Relaxed structures: Pca21 ZrO2(110) on Cmcm Gd3NbO7(100)

2 cells of ZrO2(110) on 1 of Gd3NbO7(100), with [1-10] along [001]; the film is strained by +3.7% and +2.8% in the plane and −1.8% along its normal. The learned potential PET-MAD placed the film on the substrate, for up to three pairs of terminations. DFT then relaxed up to 6 Å on each side of the interface, with the rest of the substrate held and the rest of the film rigid, and the same atoms of each slab alone.

The interface (30 Gd, 10 Nb, 150 O and 40 Zr atoms), relaxed in r2SCAN+rVV10:
230
Lattice="7.5122 0 0 0 10.5427 0 0 0 50.4" pbc="T T F"
O 7.463 9.856 6.638
Gd 6.602 8.081 6.876
Gd 1.891 3.354 6.976
O 3.684 4.6 6.961
O 7.458 4.152 7.123
O 0.633 6.842 7.719
O 1.923 1.734 8.284
O 5.418 8.884 8.405
O 5.644 6.01 8.465
Gd 0.153 0.171 8.596
Nb 0.011 5.308 8.633
Nb 3.892 5.193 8.731
O 5.669 1.207 8.826
O 1.929 4.581 8.808
O 1.945 9.504 8.983
Gd 3.875 10.472 8.98
O 3.493 6.618 9.943
O 4.106 3.902 10.028
O 7.315 3.943 10.093
Gd 1.867 2.825 10.346
O 0.08 6.518 10.305
Gd 5.645 7.71 10.306
Gd 1.73 8.036 10.514
Gd 5.763 2.407 10.588
O 3.476 1.3 10.841
O 7.185 9.268 10.842
O 0.343 1.33 10.877
O 4.107 9.238 10.901
Nb 0 0 12.311
Nb 3.756 0 12.311
O 5.634 0.698 12.311
O 5.634 3.838 12.311
O 1.878 3.906 12.311
Gd 0 5.271 12.311
Gd 3.756 5.271 12.311
O 5.634 6.637 12.311
O 1.878 6.705 12.311
O 1.878 9.845 12.311
O 0.239 1.304 13.77
O 3.517 1.304 13.77
O 3.995 9.238 13.77
O 7.274 9.238 13.77
Gd 5.634 2.444 14.035
Gd 1.878 8.098 14.035
Gd 1.878 2.827 14.301
Gd 5.634 7.716 14.301
O 3.995 3.967 14.566
O 7.274 3.967 14.566
O 0.239 6.576 14.566
O 3.517 6.576 14.566
Gd 0 0 16.025
Gd 3.756 0 16.025
O 1.878 1.433 16.025
O 5.634 1.366 16.025
O 1.878 4.574 16.025
Nb 0 5.271 16.025
Nb 3.756 5.271 16.025
O 5.634 5.969 16.025
O 5.634 9.11 16.025
O 1.878 9.177 16.025
O 3.995 3.967 17.485
O 7.274 3.967 17.485
O 0.239 6.576 17.485
O 3.517 6.576 17.485
Gd 1.878 2.827 17.75
Gd 5.634 7.716 17.75
Gd 5.634 2.444 18.015
Gd 1.878 8.098 18.015
O 0.239 1.304 18.281
O 3.517 1.304 18.281
O 3.995 9.238 18.281
O 7.274 9.238 18.281
Gd 0.028 5.277 19.511
O 1.906 6.627 19.671
O 5.619 6.568 19.674
O 1.869 9.811 19.737
Nb 3.745 10.542 19.729
Nb 0 0.013 19.755
O 5.624 0.702 19.76
O 1.834 3.82 19.839
O 5.737 3.799 19.801
Gd 3.752 5.194 19.823
O 4.024 9.176 21.125
O 3.436 1.237 21.229
O 0.311 1.268 21.219
O 7.205 9.209 21.175
Gd 1.879 8.061 21.422
Gd 5.591 2.359 21.567
Gd 5.609 7.643 21.668
O 0.19 6.439 21.793
O 3.544 6.554 21.944
Gd 1.9 2.765 21.957
O 4.028 3.939 22.047
O 7.196 3.618 22.632
O 5.574 1.085 23.298
O 1.906 4.804 23.253
Nb 0.066 5.291 23.283
O 1.809 9.16 23.251
Gd 3.762 10.315 23.274
O 5.692 5.971 23.395
Gd 7.44 10.39 23.368
Nb 3.799 5.319 23.47
O 5.537 8.817 23.529
O 1.953 1.455 23.79
O 3.881 3.976 24.87
O 0.226 5.894 25.094
O 3.731 6.479 25.089
Gd 5.854 7.534 25.268
O 7.065 9.668 25.546
O 3.861 0.02 25.576
Gd 2.968 2.098 25.628
Zr 3.815 5.11 26.739
O 5.768 5.596 26.651
O 1.76 3.593 26.963
Zr 0.24 5.067 27.076
O 4.591 3.076 27.235
O 4.954 8.294 27.214
Zr 0.241 10.148 27.246
O 1.803 0.932 27.251
O 1.743 8.793 27.266
Zr 3.526 9.735 27.286
O 1.875 6.176 27.387
O 7.21 3.629 28.574
O 4.258 0.471 28.656
O 4.177 5.778 28.724
O 7.18 8.824 28.716
O 7.008 1.001 28.757
Zr 1.433 2.356 28.828
Zr 5.258 2.367 28.929
O 7.132 6.263 28.873
Zr 1.472 7.515 28.949
Zr 5.367 7.502 29.08
O 3.341 8.476 29.353
O 3.226 3.069 29.503
O 1.747 0.416 29.947
O 1.771 5.684 30.083
Zr 7.237 4.879 30.497
Zr 7.198 10.223 30.484
Zr 3.599 4.948 30.569
Zr 3.598 10.275 30.604
O 5.495 3.643 30.655
O 5.503 8.906 30.71
O 0.841 3.067 30.805
O 0.921 8.401 30.843
O 5.322 0.997 30.871
O 5.346 6.269 30.883
O 0.248 0.477 32.248
O 3.316 3.642 32.224
O 0.248 5.748 32.248
O 3.316 8.913 32.224
O 3.122 1.013 32.401
O 3.122 6.284 32.401
Zr 5.051 2.334 32.502
Zr 5.051 7.605 32.502
Zr 1.404 2.306 32.617
Zr 1.404 7.578 32.617
O 6.877 3.092 33.07
O 6.877 8.364 33.07
O 5.354 0.458 33.591
O 5.354 5.73 33.591
Zr 3.312 4.946 34.042
Zr 3.312 10.217 34.042
Zr 7.181 4.971 34.162
Zr 7.181 10.242 34.162
O 1.596 3.641 34.26
O 1.596 8.912 34.26
O 1.404 0.995 34.438
O 4.468 3.111 34.413
O 1.404 6.267 34.438
O 4.468 8.382 34.413
O 3.853 0.477 35.833
O 6.922 3.642 35.809
O 3.853 5.748 35.833
O 6.922 8.913 35.809
O 6.727 1.013 35.987
O 6.727 6.284 35.987
Zr 1.144 2.334 36.087
Zr 1.144 7.605 36.087
Zr 5.009 2.306 36.202
Zr 5.009 7.578 36.202
O 2.97 3.092 36.655
O 2.97 8.364 36.655
O 1.447 0.458 37.176
O 1.447 5.73 37.176
Zr 6.917 4.946 37.627
Zr 6.917 10.217 37.627
Zr 3.274 4.971 37.747
Zr 3.274 10.242 37.747
O 5.201 3.641 37.845
O 5.201 8.912 37.845
O 5.009 0.995 38.023
O 0.561 3.111 37.998
O 5.009 6.267 38.023
O 0.561 8.382 37.998
O 7.367 0.512 39.434
O 3.064 3.607 39.352
O 7.367 5.783 39.434
O 3.064 8.879 39.352
O 2.799 0.961 39.544
O 2.799 6.232 39.544
Zr 1.056 2.201 39.716
Zr 4.779 2.334 39.661
Zr 1.056 7.472 39.716
Zr 4.779 7.605 39.661
O 6.526 3.134 40.299
O 6.526 8.405 40.299
O 4.986 0.573 40.984
O 4.986 5.845 40.984
Zr 2.947 4.826 41.166
Zr 2.947 10.097 41.166
O 1.294 3.537 41.33
O 1.294 8.808 41.33
Zr 6.863 4.989 41.538
Zr 6.863 10.261 41.538
O 1.116 0.904 41.619
O 4.098 3.031 41.55
O 1.116 6.176 41.619
O 4.098 8.302 41.55
O 3.463 0.035 43.012
Zr 4.387 1.731 43.025
O 3.463 5.306 43.012
Zr 4.387 7.002 43.025
O 6.437 1.3 43.132
Zr 0.775 2.397 43.06
O 6.437 6.572 43.132
Zr 0.775 7.668 43.06
O 7.06 3.949 43.208
O 7.06 9.22 43.208
O 2.58 2.421 43.866
O 2.58 7.693 43.866

The strained slab of Pca21 ZrO2(110) alone (80 O and 40 Zr atoms), relaxed in r2SCAN+rVV10:
120
Lattice="7.5122 0 0 0 10.5427 0 0 0 30.72" pbc="T T F"
O 5.746 5.07 6.622
O 5.748 10.342 6.62
O 1.284 1.306 7.299
O 1.282 6.578 7.299
O 1.891 3.935 7.359
Zr 3.934 4.384 7.442
Zr 0.041 5.034 7.418
O 1.893 9.207 7.358
Zr 3.937 9.657 7.44
Zr 0.043 10.305 7.418
O 4.855 2.686 7.48
O 4.856 7.96 7.48
O 4.231 0.4 8.932
O 7.212 3.551 8.866
O 4.228 5.674 8.932
O 7.213 8.823 8.866
Zr 1.473 2.355 8.956
Zr 1.474 7.626 8.956
O 7.031 0.9 9.154
O 7.029 6.172 9.154
Zr 5.381 2.195 9.314
Zr 5.379 7.467 9.314
O 3.347 3.214 9.507
O 3.347 8.483 9.508
O 1.802 0.501 10.183
O 1.8 5.772 10.183
Zr 7.258 4.841 10.767
Zr 3.547 4.972 10.821
Zr 7.259 10.112 10.767
Zr 3.548 10.242 10.82
O 5.528 3.602 10.943
O 5.529 8.873 10.943
O 5.263 0.977 11.135
O 0.959 3.149 11.054
O 5.262 6.248 11.135
O 0.959 8.42 11.055
O 0.252 0.48 12.487
O 3.321 3.645 12.463
O 0.252 5.751 12.487
O 3.321 8.916 12.463
O 3.127 1.016 12.64
O 3.127 6.287 12.64
Zr 5.056 2.337 12.741
Zr 5.056 7.608 12.741
Zr 1.408 2.309 12.856
Zr 1.408 7.581 12.856
O 6.882 3.095 13.309
O 6.882 8.367 13.309
O 5.358 0.462 13.83
O 5.358 5.733 13.83
Zr 3.316 4.949 14.281
Zr 3.316 10.22 14.281
Zr 7.186 4.974 14.401
Zr 7.186 10.245 14.401
O 1.601 3.644 14.499
O 1.601 8.915 14.499
O 1.408 0.998 14.677
O 4.473 3.113 14.652
O 1.408 6.27 14.677
O 4.473 8.385 14.652
O 6.926 3.645 16.048
O 6.926 8.916 16.048
O 3.858 0.48 16.072
O 3.858 5.751 16.072
O 6.732 1.016 16.226
O 6.732 6.287 16.226
Zr 1.149 2.337 16.326
Zr 1.149 7.608 16.326
Zr 5.013 2.309 16.441
Zr 5.013 7.581 16.441
O 2.975 3.095 16.895
O 2.975 8.367 16.895
O 1.451 0.462 17.415
O 1.451 5.733 17.415
Zr 6.921 4.949 17.866
Zr 6.921 10.22 17.866
Zr 3.279 4.974 17.986
Zr 3.279 10.245 17.986
O 5.206 3.644 18.084
O 5.206 8.915 18.084
O 0.566 3.113 18.237
O 0.566 8.385 18.237
O 5.013 0.998 18.262
O 5.013 6.27 18.262
O 3.069 3.611 19.591
O 3.069 8.882 19.591
O 7.372 0.515 19.672
O 7.372 5.786 19.672
O 2.804 0.964 19.783
O 2.804 6.235 19.783
Zr 4.784 2.337 19.9
Zr 4.784 7.608 19.9
Zr 1.061 2.204 19.955
Zr 1.061 7.475 19.955
O 6.53 3.137 20.538
O 6.53 8.408 20.538
O 4.99 0.576 21.223
O 4.99 5.848 21.223
Zr 2.952 4.829 21.405
Zr 2.952 10.1 21.405
O 1.299 3.54 21.569
O 1.299 8.811 21.569
O 4.103 3.034 21.789
Zr 6.868 4.992 21.777
O 4.103 8.305 21.789
Zr 6.868 10.264 21.777
O 1.121 0.907 21.858
O 1.121 6.179 21.858
O 3.468 0.038 23.251
Zr 4.392 1.734 23.264
Zr 0.78 2.4 23.299
O 3.468 5.309 23.251
Zr 4.392 7.005 23.264
Zr 0.78 7.671 23.299
O 6.441 1.303 23.371
O 7.065 3.951 23.447
O 6.441 6.575 23.371
O 7.065 9.223 23.447
O 2.585 2.424 24.105
O 2.585 7.696 24.105

The interface (30 Gd, 10 Nb, 150 O and 40 Zr atoms), relaxed in r2SCAN+rVV10:
230
Lattice="7.5122 0 0 0 10.5427 0 0 0 50.4" pbc="T T F"
O 7.463 9.856 6.855
Gd 6.602 8.081 7.093
Gd 1.891 3.354 7.193
O 3.684 4.6 7.178
O 7.458 4.152 7.34
O 0.633 6.842 7.937
O 1.923 1.734 8.501
O 5.418 8.884 8.622
O 5.644 6.01 8.682
Gd 0.153 0.171 8.814
Nb 3.892 5.193 8.949
Nb 0.011 5.308 8.851
O 5.669 1.207 9.043
O 1.929 4.581 9.026
O 1.945 9.504 9.2
Gd 3.875 10.472 9.198
O 4.106 3.902 10.245
O 3.493 6.618 10.16
O 7.315 3.943 10.31
O 0.08 6.518 10.522
Gd 5.645 7.71 10.524
Gd 1.867 2.825 10.564
Gd 1.73 8.036 10.731
Gd 5.763 2.407 10.805
O 0.343 1.33 11.094
O 3.476 1.3 11.059
O 4.107 9.238 11.118
O 7.185 9.268 11.06
Nb 0 0 12.528
Nb 3.756 0 12.528
O 5.634 0.698 12.528
O 5.634 3.838 12.528
O 1.878 3.906 12.528
Gd 0 5.271 12.528
Gd 3.756 5.271 12.528
O 5.634 6.637 12.528
O 1.878 6.705 12.528
O 1.878 9.845 12.528
O 0.239 1.304 13.988
O 3.517 1.304 13.988
O 3.995 9.238 13.988
O 7.274 9.238 13.988
Gd 5.634 2.444 14.253
Gd 1.878 8.098 14.253
Gd 1.878 2.827 14.518
Gd 5.634 7.716 14.518
O 3.995 3.967 14.783
O 7.274 3.967 14.783
O 0.239 6.576 14.783
O 3.517 6.576 14.783
Gd 0 0 16.243
Gd 3.756 0 16.243
O 1.878 1.433 16.243
O 5.634 1.366 16.243
O 1.878 4.574 16.243
Nb 0 5.271 16.243
Nb 3.756 5.271 16.243
O 5.634 5.969 16.243
O 5.634 9.11 16.243
O 1.878 9.177 16.243
O 3.995 3.967 17.702
O 7.274 3.967 17.702
O 0.239 6.576 17.702
O 3.517 6.576 17.702
Gd 1.878 2.827 17.968
Gd 5.634 7.716 17.968
Gd 5.634 2.444 18.233
Gd 1.878 8.098 18.233
O 0.239 1.304 18.498
O 3.517 1.304 18.498
O 3.995 9.238 18.498
O 7.274 9.238 18.498
Gd 7.503 5.257 19.72
Nb 7.489 0.021 19.946
O 1.762 3.868 19.932
Gd 3.729 5.259 19.893
Nb 3.756 0.014 19.965
O 5.629 0.722 19.976
O 5.723 3.817 19.985
O 5.647 6.643 19.979
O 1.864 6.672 19.951
O 1.892 9.825 19.955
O 0.365 1.275 21.366
O 3.431 1.281 21.446
O 4.104 9.228 21.394
O 7.269 9.221 21.412
Gd 1.991 8.122 21.696
O 3.724 4.154 21.834
Gd 5.426 2.59 21.894
Gd 1.851 2.836 22.029
Gd 5.658 7.706 22.021
O 3.56 6.63 22.34
O 0.379 6.613 22.394
O 7.255 3.848 22.548
Gd 0.111 0.003 23.333
O 5.725 1.018 23.309
O 1.931 9.232 23.535
Nb 3.84 5.152 23.609
Nb 0.108 5.304 23.639
O 5.688 5.916 23.559
Gd 3.815 10.482 23.575
O 1.828 1.531 23.849
O 1.905 4.56 23.938
O 5.73 8.848 24.003
O 4.408 3.434 24.062
O 7.339 5.766 25.511
O 3.829 5.873 25.485
Gd 2.781 2.627 25.561
Gd 5.556 7.306 25.571
O 3.772 0.647 25.693
O 1.396 1.517 27.066
O 4.466 3.446 27.131
O 4.771 8.692 27.127
O 1.87 4.058 27.287
O 1.815 6.59 27.313
Zr 0.155 5.338 27.542
Zr 3.566 5.336 27.549
O 1.904 9.473 27.537
Zr 3.764 10.424 27.483
Zr 0.115 0.103 27.694
O 5.665 6.191 27.705
O 5.725 0.863 27.834
O 7.128 3.534 28.435
O 7.185 8.713 28.409
Zr 1.734 2.681 28.91
Zr 5.273 2.699 28.878
Zr 1.797 7.948 28.907
O 3.393 1.351 29.072
Zr 5.382 7.934 29.081
O 3.523 6.65 29.227
O 0.531 0.917 29.42
O 3.551 4.026 29.361
O 0.44 6.207 29.375
O 3.732 9.226 29.393
O 5.565 1.361 30.664
O 1.157 3.467 30.707
O 5.63 6.614 30.713
O 1.196 8.778 30.726
O 5.798 4.006 30.897
O 5.856 9.252 30.897
Zr 3.882 0.069 30.978
Zr 3.887 5.319 31.006
Zr 7.502 5.271 31.124
Zr 0.009 10.53 31.175
O 2.072 0.828 31.562
O 2.055 6.084 31.555
O 3.59 3.439 32.075
O 3.59 8.71 32.075
Zr 5.632 2.655 32.527
Zr 5.632 7.926 32.527
Zr 1.762 2.68 32.647
Zr 1.762 7.951 32.647
O 7.347 1.35 32.745
O 7.347 6.621 32.745
O 4.475 0.82 32.898
O 0.028 3.976 32.923
O 4.475 6.091 32.898
O 0.028 9.247 32.923
O 2.022 1.351 34.294
O 5.091 3.457 34.318
O 2.022 6.622 34.294
O 5.091 8.728 34.318
O 2.216 3.993 34.471
O 2.216 9.265 34.471
Zr 0.287 0.043 34.572
Zr 0.287 5.314 34.572
Zr 3.935 0.015 34.687
Zr 3.935 5.287 34.687
O 5.973 0.801 35.14
O 5.973 6.073 35.14
O 7.497 3.439 35.66
O 7.497 8.71 35.66
Zr 2.027 2.655 36.112
Zr 2.027 7.926 36.112
Zr 5.669 2.68 36.232
Zr 5.669 7.951 36.232
O 3.742 1.35 36.33
O 3.742 6.621 36.33
O 0.87 0.82 36.483
O 3.935 3.976 36.508
O 0.87 6.091 36.483
O 3.935 9.247 36.508
O 5.929 1.351 37.879
O 1.485 3.457 37.903
O 5.929 6.622 37.879
O 1.485 8.728 37.903
O 6.123 3.993 38.056
O 6.123 9.265 38.056
Zr 4.194 0.043 38.157
Zr 4.194 5.314 38.157
Zr 0.33 0.015 38.272
Zr 0.33 5.287 38.272
O 2.368 0.801 38.725
O 2.368 6.073 38.725
O 3.898 3.444 39.239
O 3.898 8.715 39.239
Zr 5.984 2.62 39.632
Zr 5.984 7.892 39.632
Zr 2.051 2.705 39.775
Zr 2.051 7.977 39.775
O 0.154 1.369 39.885
O 0.154 6.64 39.885
O 4.788 0.816 40.082
O 0.336 3.98 40.114
O 4.788 6.088 40.082
O 0.336 9.251 40.114
O 2.368 1.369 41.429
O 5.479 3.52 41.421
O 2.368 6.641 41.429
O 5.479 8.791 41.421
O 2.494 3.999 41.615
O 2.494 9.27 41.615
Zr 0.63 0.031 41.936
Zr 4.217 0.004 41.901
Zr 0.63 5.303 41.936
Zr 4.217 5.275 41.901
O 6.291 0.838 42.313
O 6.291 6.109 42.313
Zr 2.39 2.543 43.142
O 0.278 3.549 43.116
Zr 2.39 7.814 43.142
O 0.278 8.82 43.116
Zr 5.842 2.698 43.156
Zr 5.842 7.969 43.156
O 4.106 1.411 43.37
O 4.106 6.682 43.37
O 1.24 0.996 43.633
O 4.255 3.882 43.632
O 1.24 6.267 43.633
O 4.255 9.153 43.632

The strained slab of Pca21 ZrO2(110) alone (80 O and 40 Zr atoms), relaxed in r2SCAN+rVV10:
120
Lattice="7.5122 0 0 0 10.5427 0 0 0 30.24" pbc="T T F"
O 1.695 1.249 6.898
O 4.734 3.642 6.901
O 1.695 6.521 6.898
O 4.734 8.913 6.901
O 1.862 4.043 7.152
O 1.862 9.315 7.152
Zr 0.109 0.059 7.36
O 5.685 0.926 7.418
Zr 3.573 5.176 7.377
Zr 0.109 5.33 7.36
O 5.685 6.197 7.418
Zr 3.573 10.447 7.377
O 7.192 3.481 8.206
O 7.192 8.752 8.206
Zr 1.744 2.637 8.618
Zr 5.338 2.67 8.594
Zr 1.744 7.908 8.618
Zr 5.338 7.941 8.594
O 3.472 1.363 8.904
O 3.471 6.634 8.904
O 0.475 0.882 9.098
O 3.599 4.003 9.095
O 0.475 6.153 9.098
O 3.598 9.274 9.096
O 5.624 1.357 10.406
O 1.177 3.456 10.441
O 5.624 6.628 10.407
O 1.177 8.727 10.441
O 5.813 4.013 10.635
O 5.813 9.284 10.635
Zr 3.911 0.074 10.742
Zr 3.911 5.345 10.742
Zr 7.498 5.257 10.885
Zr 7.498 10.528 10.885
O 2.066 0.81 11.279
O 2.066 6.082 11.279
O 3.596 3.442 11.796
O 3.596 8.714 11.796
Zr 5.638 2.659 12.248
Zr 5.638 7.93 12.248
Zr 1.768 2.683 12.367
Zr 1.768 7.955 12.367
O 7.353 1.354 12.465
O 7.353 6.625 12.465
O 4.481 0.823 12.618
O 0.033 3.979 12.644
O 4.481 6.094 12.618
O 0.033 9.251 12.644
O 2.027 1.354 14.015
O 5.096 3.461 14.039
O 2.027 6.626 14.015
O 5.096 8.732 14.039
O 2.222 3.997 14.192
O 2.222 9.268 14.192
Zr 0.293 0.046 14.293
Zr 0.293 5.318 14.293
Zr 3.94 0.019 14.407
Zr 3.94 5.29 14.407
O 5.979 0.805 14.861
O 5.979 6.076 14.861
O 7.503 3.442 15.381
O 7.503 8.714 15.381
Zr 2.032 2.659 15.833
Zr 2.032 7.93 15.833
Zr 5.675 2.683 15.952
Zr 5.675 7.955 15.952
O 3.748 1.354 16.051
O 3.748 6.625 16.051
O 0.876 0.823 16.204
O 3.94 3.979 16.229
O 0.876 6.094 16.204
O 3.94 9.251 16.229
O 5.934 1.354 17.6
O 1.491 3.461 17.624
O 5.934 6.626 17.6
O 1.491 8.732 17.624
O 6.129 3.997 17.777
O 6.129 9.268 17.777
Zr 4.2 0.046 17.878
Zr 4.2 5.318 17.878
Zr 0.335 0.019 17.992
Zr 0.335 5.29 17.992
O 2.373 0.805 18.446
O 2.373 6.076 18.446
O 3.904 3.448 18.96
O 3.904 8.719 18.96
Zr 5.989 2.624 19.353
Zr 5.989 7.895 19.353
Zr 2.057 2.709 19.496
Zr 2.057 7.98 19.496
O 0.159 1.372 19.606
O 0.159 6.644 19.606
O 4.794 0.82 19.803
O 0.342 3.983 19.835
O 4.794 6.091 19.803
O 0.342 9.255 19.835
O 2.373 1.373 21.15
O 5.484 3.523 21.142
O 2.373 6.644 21.15
O 5.484 8.795 21.142
O 2.499 4.003 21.336
O 2.499 9.274 21.336
Zr 4.223 0.007 21.622
Zr 4.223 5.279 21.622
Zr 0.635 0.035 21.657
Zr 0.635 5.306 21.657
O 6.297 0.842 22.034
O 6.297 6.113 22.034
O 0.284 3.552 22.837
O 0.284 8.824 22.837
Zr 2.396 2.546 22.863
Zr 5.848 2.701 22.876
Zr 2.396 7.818 22.863
Zr 5.848 7.973 22.876
O 4.111 1.414 23.091
O 4.111 6.686 23.091
O 1.245 1 23.354
O 4.26 3.885 23.353
O 1.245 6.271 23.354
O 4.26 9.157 23.353

The interface (30 Gd, 10 Nb, 150 O and 40 Zr atoms), relaxed in r2SCAN+rVV10:
230
Lattice="7.5122 0 0 0 10.5427 0 0 0 50.4" pbc="T T F"
Gd 1.875 3.152 6.841
Gd 5.632 7.391 6.842
O 3.874 3.9 7.046
O 7.394 3.902 7.044
O 0.123 6.66 7.064
O 3.631 6.656 7.061
O 1.874 1.576 8.163
O 5.633 8.964 8.164
Nb 0.005 5.275 8.348
Nb 3.759 5.271 8.347
O 1.88 4.631 8.497
O 5.636 5.907 8.493
O 5.634 1.145 8.688
O 1.879 9.396 8.691
Gd 3.755 0.001 8.819
Gd 0 10.541 8.819
O 3.944 3.967 9.945
O 7.324 3.966 9.943
O 0.185 6.569 9.954
O 3.57 6.57 9.952
Gd 1.878 2.901 10.178
Gd 5.634 7.641 10.179
Gd 5.635 2.582 10.333
Gd 1.879 7.958 10.334
O 0.342 1.282 10.672
O 3.411 1.282 10.672
O 4.099 9.261 10.673
O 7.168 9.26 10.674
Nb 0 0 12.138
Nb 3.756 0 12.138
O 5.634 0.698 12.138
O 5.634 3.838 12.138
O 1.878 3.906 12.138
Gd 0 5.271 12.138
Gd 3.756 5.271 12.138
O 5.634 6.637 12.138
O 1.878 6.705 12.138
O 1.878 9.845 12.138
O 0.239 1.304 13.598
O 3.517 1.304 13.598
O 3.995 9.238 13.598
O 7.274 9.238 13.598
Gd 5.634 2.444 13.863
Gd 1.878 8.098 13.863
Gd 1.878 2.827 14.129
Gd 5.634 7.716 14.129
O 3.995 3.967 14.394
O 7.274 3.967 14.394
O 0.239 6.576 14.394
O 3.517 6.576 14.394
Gd 0 0 15.853
Gd 3.756 0 15.853
O 1.878 1.433 15.853
O 5.634 1.366 15.853
O 1.878 4.574 15.853
Nb 0 5.271 15.853
Nb 3.756 5.271 15.853
O 5.634 5.969 15.853
O 5.634 9.11 15.853
O 1.878 9.177 15.853
O 3.995 3.967 17.313
O 7.274 3.967 17.313
O 0.239 6.576 17.313
O 3.517 6.576 17.313
Gd 1.878 2.827 17.578
Gd 5.634 7.716 17.578
Gd 5.634 2.444 17.843
Gd 1.878 8.098 17.843
O 0.239 1.304 18.108
O 3.517 1.304 18.108
O 3.995 9.238 18.108
O 7.274 9.238 18.108
Gd 3.735 5.276 19.375
O 1.869 6.647 19.535
O 5.633 6.596 19.531
Nb 0 0.001 19.581
Nb 3.764 0.003 19.57
O 5.639 0.732 19.591
O 5.575 3.846 19.594
O 1.915 3.86 19.614
Gd 0.003 5.222 19.571
O 1.883 9.835 19.557
O 0.333 1.274 21.038
O 3.466 1.281 21.038
O 4.044 9.188 20.954
O 7.226 9.197 20.964
Gd 1.874 8.107 21.297
Gd 5.662 2.448 21.4
Gd 5.617 7.618 21.537
Gd 1.906 2.83 21.667
O 7.33 3.971 21.853
O 3.442 6.512 21.916
O 0.253 6.616 21.892
O 4.014 3.778 22.266
O 5.691 1.207 23.135
O 5.606 5.776 23.069
O 1.919 9.297 23.058
Gd 0.017 10.475 23.146
Gd 3.795 10.51 23.097
O 5.646 9.014 23.191
Nb 7.443 5.322 23.289
O 1.841 4.675 23.358
Nb 3.71 5.318 23.373
O 1.842 1.501 23.53
O 7.319 4.102 24.878
O 3.907 6.598 24.89
O 7.387 6.616 24.899
Gd 1.734 2.98 25.113
Gd 5.648 8.206 25.128
O 3.628 4.128 25.254
O 4.183 10.01 25.361
O 7.226 9.839 25.515
Zr 7.414 5.401 26.567
Zr 3.871 5.516 26.706
O 1.846 1.312 26.798
O 1.911 6.362 26.977
O 5.493 6.899 26.967
O 1.192 3.88 27.124
Zr 3.49 10.515 27.055
Zr 0.273 10.491 27.224
O 5.756 4.353 27.314
O 2.007 9.225 27.448
O 6.281 1.229 27.688
O 3.552 3.963 28.398
O 4.471 9.389 28.399
Zr 1.83 2.704 28.642
Zr 5.478 2.807 28.644
O 7.326 6.473 28.597
Zr 1.7 7.472 28.62
O 3.693 1.349 28.789
O 3.728 6.668 28.817
O 7.292 9.073 28.786
Zr 5.592 7.701 28.858
O 7.452 3.381 29.313
O 1.141 0.799 29.407
O 1.665 5.78 29.967
Zr 3.627 5.127 30.259
Zr 3.791 10.369 30.271
Zr 7.304 5.131 30.379
O 5.32 3.875 30.541
O 2.421 8.685 30.501
Zr 7.223 10.467 30.463
O 5.64 1.208 30.558
O 2.44 3.286 30.615
O 5.631 6.483 30.586
O 5.421 9.122 30.676
O 3.155 0.7 32.036
O 0.087 3.865 32.013
O 3.155 5.971 32.036
O 0.087 9.136 32.013
O 0.281 1.236 32.19
O 0.281 6.507 32.19
Zr 5.864 2.557 32.291
Zr 5.864 7.828 32.291
Zr 1.999 2.529 32.405
Zr 1.999 7.801 32.405
O 4.038 3.316 32.859
O 4.038 8.587 32.859
O 5.562 0.682 33.379
O 5.562 5.953 33.379
Zr 0.091 5.169 33.831
Zr 0.091 10.44 33.831
O 1.807 3.864 34.048
Zr 3.734 5.194 33.95
O 1.807 9.136 34.048
Zr 3.734 10.465 33.95
O 2 1.218 34.226
O 6.447 3.334 34.201
O 2 6.49 34.226
O 6.447 8.605 34.201
O 7.062 0.7 35.622
O 3.994 3.865 35.598
O 7.062 5.971 35.622
O 3.994 9.136 35.598
O 4.188 1.236 35.775
O 4.188 6.507 35.775
Zr 2.259 2.557 35.876
Zr 2.259 7.828 35.876
Zr 5.906 2.529 35.99
Zr 5.906 7.801 35.99
O 0.433 3.316 36.444
O 0.433 8.587 36.444
O 1.956 0.682 36.964
O 1.956 5.953 36.964
Zr 3.998 5.169 37.416
Zr 3.998 10.44 37.416
Zr 0.129 5.194 37.535
Zr 0.129 10.465 37.535
O 5.714 3.864 37.633
O 5.714 9.136 37.633
O 5.907 1.218 37.811
O 2.842 3.334 37.786
O 5.907 6.49 37.811
O 2.842 8.605 37.786
O 0.339 3.831 39.141
O 0.339 9.102 39.141
O 3.548 0.735 39.222
O 3.548 6.006 39.222
O 0.604 1.184 39.333
O 0.604 6.455 39.333
Zr 6.136 2.557 39.45
Zr 6.136 7.828 39.45
Zr 2.347 2.424 39.505
Zr 2.347 7.695 39.505
O 4.39 3.357 40.087
O 4.39 8.628 40.087
O 5.93 0.796 40.772
O 5.93 6.068 40.772
Zr 0.456 5.049 40.954
Zr 0.456 10.32 40.954
O 2.109 3.76 41.118
O 2.109 9.031 41.118
O 6.817 3.254 41.339
Zr 4.052 5.212 41.326
O 6.817 8.525 41.339
Zr 4.052 10.484 41.326
O 2.287 1.127 41.407
O 2.287 6.399 41.407
O 7.452 0.258 42.8
Zr 6.528 1.954 42.813
Zr 2.628 2.62 42.848
O 7.452 5.529 42.8
Zr 6.528 7.225 42.813
Zr 2.628 7.891 42.848
O 4.478 1.523 42.92
O 4.478 6.795 42.92
O 3.855 4.172 42.996
O 3.855 9.443 42.996
O 0.823 2.644 43.654
O 0.823 7.916 43.654
